Relaxed surfaces of Sc2BiP (P63/mmc)

Miller indices refer to the conventional cell with roughly a = 3.8 Å, c = 14.2 Å. A slab's termination, or an adsorbate's site, needn't be the most stable one. Unless it was free, the lattice is the bulk crystal's, which may come from another functional.

A (10-10) slab (6 Bi, 6 P and 12 Sc atoms), relaxed in RPBE with the first 14 atoms held:
24
Lattice="3.8912 0 0 0 14.1728 0 0 0 26.133" pbc="T T F"
Bi 0 3.543 10.82
Sc 0 8.513 10.82
Sc 0 12.747 10.82
Sc 1.946 1.426 11.943
Sc 1.946 5.66 11.943
Bi 1.946 10.63 11.943
P 0 0 13.067
P 0 7.086 13.067
Bi 1.946 3.543 14.19
Sc 1.946 8.513 14.19
Sc 1.946 12.747 14.19
Sc 0 1.426 15.313
Sc 0 5.66 15.313
Bi 0 10.63 15.313
Bi 1.946 3.543 7.137
Sc 0 1.552 8.674
Sc 0 5.534 8.674
P 1.946 7.089 9.646
P 1.946 14.17 9.646
P 1.946 0.003 16.487
P 1.946 7.083 16.487
Sc 0 8.638 17.459
Sc 0 12.621 17.459
Bi 1.946 10.63 18.996

A (10-10) slab (6 Bi, 6 P and 12 Sc atoms), relaxed in RPBE with the first 16 atoms held:
24
Lattice="3.8912 0 0 0 14.1728 0 0 0 26.133" pbc="T T F"
Bi 1.946 3.543 5.887
Sc 0 1.552 7.424
Sc 0 5.534 7.424
P 1.946 7.089 8.396
P 1.946 14.17 8.396
Bi 0 3.543 9.57
Sc 0 8.513 9.57
Sc 0 12.747 9.57
Sc 1.946 1.426 10.693
Sc 1.946 5.66 10.693
Bi 1.946 10.63 10.693
P 0 0 11.817
P 0 7.086 11.817
Bi 1.946 3.543 12.94
Sc 1.946 8.513 12.94
Sc 1.946 12.747 12.94
Bi 0 10.63 13.955
Sc 0 1.319 14.06
Sc 0 5.768 14.06
P 1.946 7.141 15.244
P 1.946 14.118 15.244
Sc 0 8.716 16.195
Sc 0 12.543 16.195
Bi 1.946 10.63 17.792

A (10-10) slab with H added as an adsorbate (12 Bi, 1 H, 12 P and 24 Sc atoms), relaxed in RPBE with the first 32 atoms held:
49
Lattice="7.7825 0 0 0 14.1728 0 0 0 26.133" pbc="T T F"
Bi 1.946 3.543 5.887
Bi 5.837 3.543 5.887
Sc 0 1.552 7.424
Sc 3.891 1.552 7.424
Sc 0 5.534 7.424
Sc 3.891 5.534 7.424
P 1.946 7.089 8.396
P 5.837 7.089 8.396
P 1.946 14.17 8.396
P 5.837 14.17 8.396
Bi 0 3.543 9.57
Bi 3.891 3.543 9.57
Sc 0 8.513 9.57
Sc 3.891 8.513 9.57
Sc 0 12.747 9.57
Sc 3.891 12.747 9.57
Sc 1.946 1.426 10.693
Sc 5.837 1.426 10.693
Sc 1.946 5.66 10.693
Sc 5.837 5.66 10.693
Bi 1.946 10.63 10.693
Bi 5.837 10.63 10.693
P 0 0 11.817
P 3.891 0 11.817
P 0 7.086 11.817
P 3.891 7.086 11.817
Bi 1.946 3.543 12.94
Bi 5.837 3.543 12.94
Sc 1.946 8.513 12.94
Sc 5.837 8.513 12.94
Sc 1.946 12.747 12.94
Sc 5.837 12.747 12.94
Bi 3.892 10.63 13.938
Bi 7.781 10.63 13.937
Sc 0 1.309 14.077
Sc 3.892 1.312 14.071
Sc 0 5.778 14.077
Sc 3.891 5.775 14.071
P 1.931 7.158 15.255
P 5.851 7.155 15.254
P 1.932 14.102 15.255
P 5.852 14.104 15.254
Sc 3.891 8.709 16.164
Sc 0 8.803 16.21
Sc 0.001 12.457 16.209
Sc 3.892 12.55 16.164
H 7.78 10.629 17.166
Bi 2.195 10.632 17.936
Bi 5.585 10.628 17.939

A (10-10) slab with H added as an adsorbate (12 Bi, 1 H, 12 P and 24 Sc atoms), relaxed in RPBE with the first 32 atoms held:
49
Lattice="7.7825 0 0 0 14.1728 0 0 0 26.133" pbc="T T F"
Bi 1.946 3.543 5.887
Bi 5.837 3.543 5.887
Sc 0 1.552 7.424
Sc 3.891 1.552 7.424
Sc 0 5.534 7.424
Sc 3.891 5.534 7.424
P 1.946 7.089 8.396
P 5.837 7.089 8.396
P 1.946 14.17 8.396
P 5.837 14.17 8.396
Bi 0 3.543 9.57
Bi 3.891 3.543 9.57
Sc 0 8.513 9.57
Sc 3.891 8.513 9.57
Sc 0 12.747 9.57
Sc 3.891 12.747 9.57
Sc 1.946 1.426 10.693
Sc 5.837 1.426 10.693
Sc 1.946 5.66 10.693
Sc 5.837 5.66 10.693
Bi 1.946 10.63 10.693
Bi 5.837 10.63 10.693
P 0 0 11.817
P 3.891 0 11.817
P 0 7.086 11.817
P 3.891 7.086 11.817
Bi 1.946 3.543 12.94
Bi 5.837 3.543 12.94
Sc 1.946 8.513 12.94
Sc 5.837 8.513 12.94
Sc 1.946 12.747 12.94
Sc 5.837 12.747 12.94
Sc 0.012 1.34 14.046
Sc 3.879 1.34 14.046
Sc 0.012 5.746 14.046
Sc 3.879 5.746 14.046
Bi 0.008 10.63 13.987
Bi 3.883 10.63 13.987
P 1.946 7.13 15.248
P 5.837 7.089 15.24
P 1.946 14.129 15.248
P 5.837 14.17 15.24
Sc 3.947 8.666 16.162
Sc 7.727 8.666 16.162
Sc 3.947 12.593 16.162
Sc 7.727 12.593 16.162
Bi 1.946 10.63 17.617
Bi 5.837 10.63 17.737
H 1.946 10.63 19.424

A (10-10) slab with H added as an adsorbate (12 Bi, 1 H, 12 P and 24 Sc atoms), relaxed in RPBE with the first 32 atoms held:
49
Lattice="7.7825 0 0 0 14.1728 0 0 0 26.133" pbc="T T F"
Bi 1.946 3.543 5.887
Bi 5.837 3.543 5.887
Sc 0 1.552 7.424
Sc 3.891 1.552 7.424
Sc 0 5.534 7.424
Sc 3.891 5.534 7.424
P 1.946 7.089 8.396
P 5.837 7.089 8.396
P 1.946 14.17 8.396
P 5.837 14.17 8.396
Bi 0 3.543 9.57
Bi 3.891 3.543 9.57
Sc 0 8.513 9.57
Sc 3.891 8.513 9.57
Sc 0 12.747 9.57
Sc 3.891 12.747 9.57
Sc 1.946 1.426 10.693
Sc 5.837 1.426 10.693
Sc 1.946 5.66 10.693
Sc 5.837 5.66 10.693
Bi 1.946 10.63 10.693
Bi 5.837 10.63 10.693
P 0 0 11.817
P 3.891 0 11.817
P 0 7.086 11.817
P 3.891 7.086 11.817
Bi 1.946 3.543 12.94
Bi 5.837 3.543 12.94
Sc 1.946 8.513 12.94
Sc 5.837 8.513 12.94
Sc 1.946 12.747 12.94
Sc 5.837 12.747 12.94
Bi 3.9 10.623 13.966
Bi 7.774 10.623 13.966
Sc 3.897 1.322 14.059
Sc 7.777 1.322 14.059
Sc 0.004 5.767 14.064
Sc 3.887 5.767 14.064
P 5.837 7.131 15.233
P 1.946 14.13 15.248
P 1.946 7.137 15.256
P 5.837 14.111 15.251
Sc 0.007 8.709 16.173
Sc 3.884 8.709 16.173
Sc 0.026 12.54 16.163
Sc 3.865 12.54 16.163
H 5.837 9.18 17.022
Bi 1.946 10.619 17.803
Bi 5.837 10.823 18.117

A (10-10) slab with OH added as an adsorbate (12 Bi, 1 H, 1 O, 12 P and 24 Sc atoms), relaxed in RPBE with the first 32 atoms held:
50
Lattice="7.7825 0 0 0 14.1728 0 0 0 26.133" pbc="T T F"
Bi 1.946 3.543 5.887
Bi 5.837 3.543 5.887
Sc 0 1.552 7.424
Sc 3.891 1.552 7.424
Sc 0 5.534 7.424
Sc 3.891 5.534 7.424
P 1.946 7.089 8.396
P 5.837 7.089 8.396
P 1.946 14.17 8.396
P 5.837 14.17 8.396
Bi 0 3.543 9.57
Bi 3.891 3.543 9.57
Sc 0 8.513 9.57
Sc 3.891 8.513 9.57
Sc 0 12.747 9.57
Sc 3.891 12.747 9.57
Sc 1.946 1.426 10.693
Sc 5.837 1.426 10.693
Sc 1.946 5.66 10.693
Sc 5.837 5.66 10.693
Bi 1.946 10.63 10.693
Bi 5.837 10.63 10.693
P 0 0 11.817
P 3.891 0 11.817
P 0 7.086 11.817
P 3.891 7.086 11.817
Bi 1.946 3.543 12.94
Bi 5.837 3.543 12.94
Sc 1.946 8.513 12.94
Sc 5.837 8.513 12.94
Sc 1.946 12.747 12.94
Sc 5.837 12.747 12.94
Bi 0.002 10.63 13.962
Bi 3.891 10.63 13.96
Sc 0.006 1.332 14.069
Sc 0.005 5.754 14.069
Sc 3.902 1.711 14.494
Sc 3.903 5.375 14.492
P 1.952 7.109 15.27
P 5.844 7.12 15.265
P 1.952 14.15 15.27
P 5.843 14.139 15.265
O 3.896 3.544 15.669
Sc 0.006 8.709 16.211
Sc 3.897 8.711 16.199
Sc 3.897 12.548 16.199
Sc 0.006 12.551 16.211
H 3.413 3.547 16.513
Bi 1.954 10.629 17.762
Bi 5.841 10.63 17.759

A (10-10) slab with OH added as an adsorbate (12 Bi, 1 H, 1 O, 12 P and 24 Sc atoms), relaxed in RPBE with the first 32 atoms held:
50
Lattice="7.7825 0 0 0 14.1728 0 0 0 26.133" pbc="T T F"
Bi 1.946 3.543 5.887
Bi 5.837 3.543 5.887
Sc 0 1.552 7.424
Sc 3.891 1.552 7.424
Sc 0 5.534 7.424
Sc 3.891 5.534 7.424
P 1.946 7.089 8.396
P 5.837 7.089 8.396
P 1.946 14.17 8.396
P 5.837 14.17 8.396
Bi 0 3.543 9.57
Bi 3.891 3.543 9.57
Sc 0 8.513 9.57
Sc 3.891 8.513 9.57
Sc 0 12.747 9.57
Sc 3.891 12.747 9.57
Sc 1.946 1.426 10.693
Sc 5.837 1.426 10.693
Sc 1.946 5.66 10.693
Sc 5.837 5.66 10.693
Bi 1.946 10.63 10.693
Bi 5.837 10.63 10.693
P 0 0 11.817
P 3.891 0 11.817
P 0 7.086 11.817
P 3.891 7.086 11.817
Bi 1.946 3.543 12.94
Bi 5.837 3.543 12.94
Sc 1.946 8.513 12.94
Sc 5.837 8.513 12.94
Sc 1.946 12.747 12.94
Sc 5.837 12.747 12.94
Bi 3.891 10.62 13.938
Sc 0 1.394 14.004
Sc 3.89 1.394 14.008
Sc 0 5.707 14.017
Sc 3.891 5.697 14.018
Bi 0.001 10.578 14.176
P 1.943 0.068 15.207
P 5.837 0.069 15.206
P 1.964 7.042 15.187
P 5.817 7.041 15.186
Sc 3.893 8.58 16.103
Sc 3.892 12.701 16.082
Sc 7.778 12.76 16.149
Sc 7.779 8.265 16.608
Bi 1.992 10.679 17.355
Bi 5.78 10.683 17.378
O -0.001 7.406 18.271
H 7.774 7.326 19.231

A (10-10) slab with OH added as an adsorbate (12 Bi, 1 H, 1 O, 12 P and 24 Sc atoms), relaxed in RPBE with the first 32 atoms held:
50
Lattice="7.7825 0 0 0 14.1728 0 0 0 26.133" pbc="T T F"
Bi 1.946 3.543 5.887
Bi 5.837 3.543 5.887
Sc 0 1.552 7.424
Sc 3.891 1.552 7.424
Sc 0 5.534 7.424
Sc 3.891 5.534 7.424
P 1.946 7.089 8.396
P 5.837 7.089 8.396
P 1.946 14.17 8.396
P 5.837 14.17 8.396
Bi 0 3.543 9.57
Bi 3.891 3.543 9.57
Sc 0 8.513 9.57
Sc 3.891 8.513 9.57
Sc 0 12.747 9.57
Sc 3.891 12.747 9.57
Sc 1.946 1.426 10.693
Sc 5.837 1.426 10.693
Sc 1.946 5.66 10.693
Sc 5.837 5.66 10.693
Bi 1.946 10.63 10.693
Bi 5.837 10.63 10.693
P 0 0 11.817
P 3.891 0 11.817
P 0 7.086 11.817
P 3.891 7.086 11.817
Bi 1.946 3.543 12.94
Bi 5.837 3.543 12.94
Sc 1.946 8.513 12.94
Sc 5.837 8.513 12.94
Sc 1.946 12.747 12.94
Sc 5.837 12.747 12.94
Sc 3.894 1.386 14.018
Sc 7.779 1.386 14.018
Sc 0.049 5.732 14.042
Sc 3.842 5.732 14.042
Bi 3.929 10.619 14.064
Bi 7.744 10.619 14.064
P 5.837 7.007 15.129
P 5.837 0.013 15.195
P 1.946 0.052 15.183
P 1.946 7.127 15.271
Sc 0.125 12.663 16.201
Sc 3.767 12.663 16.201
Sc 4.048 8.638 16.269
Sc 7.625 8.638 16.269
O 5.837 9.104 17.349
Bi 1.946 10.58 17.561
H 5.837 9.891 17.922
Bi 5.837 13.952 17.906

A (10-10) slab (12 Bi, 12 P and 24 Sc atoms), relaxed in RPBE with the first 32 atoms held:
48
Lattice="7.7825 0 0 0 14.1728 0 0 0 26.133" pbc="T T F"
Bi 1.946 3.543 5.887
Bi 5.837 3.543 5.887
Sc 0 1.552 7.424
Sc 3.891 1.552 7.424
Sc 0 5.534 7.424
Sc 3.891 5.534 7.424
P 1.946 7.089 8.396
P 5.837 7.089 8.396
P 1.946 14.17 8.396
P 5.837 14.17 8.396
Bi 0 3.543 9.57
Bi 3.891 3.543 9.57
Sc 0 8.513 9.57
Sc 3.891 8.513 9.57
Sc 0 12.747 9.57
Sc 3.891 12.747 9.57
Sc 1.946 1.426 10.693
Sc 5.837 1.426 10.693
Sc 1.946 5.66 10.693
Sc 5.837 5.66 10.693
Bi 1.946 10.63 10.693
Bi 5.837 10.63 10.693
P 0 0 11.817
P 3.891 0 11.817
P 0 7.086 11.817
P 3.891 7.086 11.817
Bi 1.946 3.543 12.94
Bi 5.837 3.543 12.94
Sc 1.946 8.513 12.94
Sc 5.837 8.513 12.94
Sc 1.946 12.747 12.94
Sc 5.837 12.747 12.94
Bi 3.891 10.63 13.95
Bi 0 10.63 13.951
Sc 0 1.321 14.066
Sc 3.891 1.321 14.067
Sc 0 5.765 14.066
Sc 3.891 5.766 14.066
P 1.945 7.145 15.246
P 5.837 7.144 15.246
P 1.946 14.115 15.246
P 5.837 14.116 15.246
Sc 0 8.727 16.198
Sc 3.891 8.729 16.196
Sc 0 12.533 16.198
Sc 3.891 12.531 16.197
Bi 1.945 10.629 17.78
Bi 5.838 10.63 17.781
